Relaxed surfaces of MgB2 (P6/mmm)

Miller indices refer to the conventional cell with roughly a = 3.1 Å, c = 3.5 Å. A slab's termination, or an adsorbate's site, needn't be the most stable one. Unless it was free, the lattice is the bulk crystal's, which may come from another functional.

A (0001) slab (16 B and 8 Mg atoms), relaxed in r2SCAN+rVV10:
24
Lattice="3.0663 0 0 0 5.3109 0 0 0 28.3451" pbc="T T F"
Mg 0 0 7.361
B 1.533 0.935 8.906
B 0 1.781 8.92
B 0 3.53 8.92
B 1.533 4.376 8.906
Mg 0 0 10.668
Mg 1.533 2.655 10.656
B 1.533 0.879 12.422
B 0 1.776 12.424
B 0 3.535 12.424
B 1.533 4.432 12.422
Mg 0 0 14.174
Mg 1.533 2.655 14.171
B 1.533 0.88 15.921
B 0 1.776 15.923
B 0 3.535 15.923
B 1.533 4.431 15.921
Mg 0 0 17.689
Mg 1.533 2.655 17.678
B 1.533 0.874 19.425
B 0 1.72 19.439
B 0 3.59 19.439
B 1.533 4.436 19.425
Mg 1.533 2.655 20.984

A (10-11) slab (14 B and 7 Mg atoms), relaxed in r2SCAN+rVV10:
21
Lattice="3.0663 0 0 1.5331 4.3983 0 0 0 27.7269" pbc="T T F"
B 1.533 0.669 7.297
Mg 3.066 2.676 7.478
B 3.066 0.25 7.63
B 1.533 3.588 9.278
Mg 1.533 1.175 9.689
B 3.066 3.127 9.922
B 3.066 2.049 11.381
Mg 1.533 3.983 11.763
B 1.533 1.515 12.093
B 1.533 0.458 13.493
Mg 3.066 2.384 13.863
B 1.533 4.31 14.234
B 1.533 3.252 15.633
Mg 1.533 0.785 15.964
B 3.066 2.719 16.346
B 3.066 1.641 17.805
Mg 1.533 3.593 18.038
B 1.533 1.179 18.449
B 1.533 0.119 20.096
Mg 3.066 2.092 20.249
B 1.533 4.099 20.43

A (10-13) slab (20 B and 10 Mg atoms), relaxed in r2SCAN+rVV10:
30
Lattice="3.0663 0 0 1.5331 8.7039 0 0 0 24.3041" pbc="T T F"
B 3.068 8.155 7.184
Mg 1.533 4.048 7.356
B 1.534 7.861 7.384
B 1.533 6.234 8.239
Mg 3.067 1.414 8.432
B 3.066 5.458 8.559
B 3.066 3.771 9.23
B 1.534 2.929 9.577
Mg 3.066 7.699 9.585
B 1.533 1.328 10.336
Mg 1.533 5.271 10.54
B 3.067 0.509 10.752
B 1.533 7.62 11.475
Mg 3.066 2.819 11.593
B 3.067 6.766 11.835
B 3.065 5.157 12.469
Mg 1.533 0.401 12.711
B 1.534 4.304 12.829
B 1.532 2.71 13.552
Mg 1.533 6.652 13.764
B 3.067 1.892 13.968
B 3.066 0.29 14.727
Mg 3.066 4.224 14.719
B 3.066 8.152 15.074
B 3.066 6.465 15.745
Mg 1.533 1.806 15.873
B 1.533 5.69 16.065
B 1.532 4.063 16.92
Mg 1.533 7.876 16.948
B 3.065 3.769 17.12

A (21-30) slab (22 B and 11 Mg atoms), relaxed in r2SCAN+rVV10:
33
Lattice="3.5063 0 0 0 8.1126 0 0 0 25.0258" pbc="T T F"
Mg 0 3.147 6.762
B 1.753 5.755 7.76
B 1.753 4.157 7.969
B 1.753 2.485 8.173
Mg 0 0.539 8.349
B 1.753 6.901 8.885
B 1.753 5.233 9.33
Mg 0 3.48 9.593
B 1.753 1.735 9.757
B 1.753 0.003 10.097
Mg 0 6.404 10.556
B 1.753 4.627 10.897
B 1.753 2.882 11.172
Mg 0 1.143 11.479
B 1.753 7.538 11.839
B 1.753 5.821 12.222
Mg 0 4.056 12.513
B 1.753 2.291 12.804
B 1.753 0.574 13.187
Mg 0 6.97 13.547
B 1.753 5.231 13.854
B 1.753 3.486 14.128
Mg 0 1.709 14.47
B 1.753 8.109 14.929
B 1.753 6.378 15.269
Mg 0 4.632 15.433
B 1.753 2.88 15.696
B 1.753 1.211 16.14
Mg 0 7.574 16.676
B 1.753 5.628 16.853
B 1.753 3.955 17.057
B 1.753 2.358 17.265
Mg 0 4.965 18.264

A (10-12) slab (40 B and 20 Mg atoms), relaxed in r2SCAN+rVV10:
60
Lattice="6.1325 0 0 0 6.3639 0 0 0 28.9505" pbc="T T F"
Mg 0 0.136 7.217
B 3.066 1.978 7.76
B 0 2.428 7.757
B 1.506 1.78 8.002
B 4.626 1.78 8.002
Mg 1.499 4.164 8.646
Mg 4.634 4.164 8.646
B 1.553 0.204 9.066
B 4.58 0.204 9.066
B 3.066 5.859 9.502
B 0 5.907 9.555
Mg 0 1.943 10.139
Mg 3.066 1.944 10.167
B 3.066 4.374 10.546
B 0 4.394 10.571
B 1.534 3.656 11.05
B 4.598 3.656 11.05
Mg 1.536 6.083 11.553
Mg 4.597 6.083 11.553
B 1.53 2.169 12.032
B 4.602 2.169 12.032
B 0 1.423 12.532
B 3.066 1.419 12.526
Mg 0 3.874 13.015
Mg 3.066 3.871 13.015
B 0 6.316 13.499
B 3.066 6.313 13.495
B 1.532 5.565 13.995
B 4.601 5.565 13.995
Mg 1.53 1.648 14.475
Mg 4.603 1.648 14.475
B 1.532 4.094 14.956
B 4.601 4.094 14.956
B 0 3.343 15.451
B 3.066 3.346 15.455
Mg 0 5.785 15.935
Mg 3.066 5.788 15.935
B 0 1.873 16.418
B 3.066 1.876 16.424
B 1.53 1.126 16.918
B 4.602 1.126 16.918
Mg 1.536 3.576 17.398
Mg 4.597 3.576 17.398
B 1.534 6.003 17.9
B 4.598 6.003 17.9
B 0 5.265 18.379
B 3.066 5.285 18.405
Mg 0 1.352 18.811
Mg 3.066 1.351 18.784
B 0 3.752 19.395
B 3.066 3.8 19.448
B 1.553 3.091 19.885
B 4.58 3.091 19.885
Mg 1.499 5.495 20.305
Mg 4.634 5.495 20.305
B 1.506 1.515 20.949
B 4.626 1.515 20.949
B 0 0.867 21.194
B 3.066 1.318 21.191
Mg 0 3.159 21.733

A (10-14) slab (52 B and 26 Mg atoms), relaxed in r2SCAN+rVV10:
78
Lattice="6.1325 0 0 0 11.1856 0 0 0 25.1411" pbc="T T F"
Mg 0 0.225 7.298
B 1.53 4.276 7.418
B 4.595 4.275 7.417
B 3.063 3.958 7.597
B 6.129 3.981 7.587
Mg 1.506 8.83 7.978
Mg 4.627 8.83 7.976
B 0 2.303 8.322
B 3.066 2.261 8.292
B 1.539 1.477 8.592
B 4.593 1.476 8.587
Mg 0 6.095 8.838
Mg 3.066 6.079 8.856
B 1.547 10.986 9.087
B 4.584 10.986 9.084
B 3.067 10.086 9.324
B 0 10.09 9.361
Mg 1.531 3.61 9.783
Mg 4.602 3.61 9.782
B 0 8.388 9.838
B 3.066 8.384 9.791
B 1.529 7.511 10.098
B 4.603 7.512 10.098
Mg 3.067 1.116 10.501
Mg 6.131 1.129 10.526
B 1.532 5.853 10.744
B 4.6 5.852 10.743
B 0 5.019 11.082
B 3.067 5.015 11.079
Mg 1.531 9.775 11.274
Mg 4.601 9.775 11.271
B 0 3.359 11.682
B 3.067 3.356 11.678
B 1.533 2.499 11.967
B 4.599 2.495 11.957
Mg 3.067 7.229 12.11
Mg 6.132 7.238 12.106
B 4.599 0.823 12.444
B 1.533 0.826 12.455
B 0 11.138 12.697
B 3.066 11.135 12.686
Mg 1.532 4.733 13.031
Mg 4.6 4.723 13.035
B 0.001 9.466 13.184
B 3.066 9.462 13.174
B 1.533 8.605 13.463
B 4.6 8.603 13.459
Mg 3.068 2.186 13.867
Mg 6.131 2.186 13.87
B 1.533 6.946 14.062
B 4.6 6.942 14.059
B -0.001 6.109 14.398
B 3.067 6.108 14.397
Mg 1.532 10.845 14.64
Mg 4.601 10.833 14.615
B 3.07 4.45 15.043
B 6.129 4.45 15.043
B 4.6 3.573 15.303
B 1.533 3.578 15.35
Mg 3.069 8.351 15.358
Mg 6.13 8.351 15.359
B 1.533 1.875 15.817
B 4.599 1.871 15.78
B 0.015 0.976 16.057
B 3.052 0.975 16.054
Mg 1.533 5.882 16.285
Mg 4.6 5.866 16.303
B 3.06 10.485 16.549
B 0.006 10.485 16.555
B 1.533 9.7 16.849
B 4.6 9.659 16.819
Mg 3.094 3.132 17.164
Mg 6.105 3.131 17.165
B 1.537 8.003 17.544
B 4.603 7.98 17.554
B 0.005 7.686 17.724
B 3.069 7.685 17.723
Mg 4.599 0.55 17.843

A (21-33) slab (28 B and 14 Mg atoms), relaxed in r2SCAN+rVV10:
42
Lattice="4.6579 0 0 -1.0093 8.0495 0 0 0 24.4725" pbc="T T F"
Mg 2.648 5.61 7.235
B 0.301 6.372 7.288
B 0.196 4.861 7.573
Mg 2.605 0.302 7.996
B -0.649 7.568 7.984
B 0.148 1.112 8.106
B 3.917 3.936 8.598
Mg 1.588 3.12 8.788
B 3.908 2.224 8.855
B 2.923 6.791 9.444
B 2.952 5.06 9.644
Mg 0.621 5.929 9.633
B 2.913 1.506 10.202
Mg 0.624 0.649 10.404
B 1.944 7.834 10.432
B 1.934 4.335 10.943
Mg -0.398 3.454 11.101
B 1.936 2.585 11.195
B 0.927 7.118 11.732
Mg 3.266 6.251 11.857
B 0.939 5.37 11.98
B 0.924 1.872 12.493
Mg 3.254 0.99 12.616
B 0.936 0.124 12.74
B -0.073 4.656 13.277
Mg 2.261 3.787 13.372
B -0.072 2.907 13.529
B 3.567 7.457 14.041
Mg 1.239 6.593 14.069
B 3.608 5.736 14.27
Mg 1.241 1.312 14.839
B 3.569 2.182 14.829
B 3.597 0.45 15.028
B 2.612 5.018 15.618
Mg 0.274 4.122 15.685
B 2.604 3.306 15.874
B 1.715 6.13 16.367
Mg -0.742 6.939 16.477
B 1.502 7.723 16.488
B 1.667 2.381 16.9
B 1.561 0.87 17.185
Mg 3.872 1.632 17.237

A (30-32) slab (52 B and 26 Mg atoms), relaxed in r2SCAN+rVV10:
78
Lattice="3.0663 0 0 0 23.567 0 0 0 24.592" pbc="T T F"
B 1.533 9.376 7.228
Mg 0 23.455 7.282
B 1.533 21.397 7.45
B 0 9.2 7.61
Mg 1.533 7.153 7.835
B 0 21.04 7.856
B 0 5.183 8.009
Mg 1.533 19.097 8.07
B 0 17.139 8.27
B 1.533 4.844 8.393
Mg 0 2.855 8.568
B 1.533 16.778 8.684
B 1.533 0.949 8.845
Mg 0 14.87 8.847
B 1.533 12.898 8.954
Mg 1.533 10.552 9.299
B 0 12.553 9.344
B 0 8.499 9.373
B 0 0.631 9.568
B 0 20.313 9.654
Mg 1.533 22.302 9.718
B 1.533 8.16 10.129
B 1.533 4.178 10.194
Mg 0 6.22 10.263
B 1.533 19.988 10.394
B 1.533 16.048 10.484
Mg 0 18.056 10.536
B 0 3.868 10.926
B 0 11.712 11.038
Mg 1.533 1.877 11.093
Mg 1.533 13.757 11.217
B 0 15.712 11.204
B 0 23.469 11.236
Mg 0 9.343 11.719
B 1.533 7.394 11.77
B 1.533 11.351 11.755
B 1.533 19.222 12.039
Mg 0 21.17 12.035
B 1.533 23.124 12.017
B 0 3.112 12.575
Mg 1.533 5.067 12.557
B 0 7.014 12.553
B 0 14.885 12.837
B 0 18.842 12.822
Mg 1.533 16.894 12.873
B 1.533 2.767 13.355
B 1.533 10.525 13.388
Mg 0 12.479 13.375
Mg 0 0.792 13.499
B 1.533 14.524 13.554
B 1.533 22.369 13.666
Mg 1.533 8.18 14.056
B 0 10.188 14.108
B 0 6.248 14.198
Mg 1.533 20.016 14.329
B 0 22.059 14.398
B 0 18.077 14.463
Mg 0 3.934 14.874
B 1.533 5.923 14.938
B 1.533 2.038 15.024
B 1.533 13.683 15.248
B 1.533 17.738 15.219
Mg 0 15.685 15.293
B 0 13.339 15.638
B 0 1.72 15.747
Mg 1.533 11.366 15.744
B 0 9.458 15.908
Mg 1.533 23.381 16.024
B 0 21.392 16.199
B 1.533 9.097 16.322
Mg 0 7.139 16.522
B 1.533 21.053 16.583
B 1.533 5.197 16.736
Mg 0 19.083 16.757
B 1.533 17.036 16.982
B 0 4.839 17.142
Mg 1.533 2.781 17.31
B 0 16.86 17.364
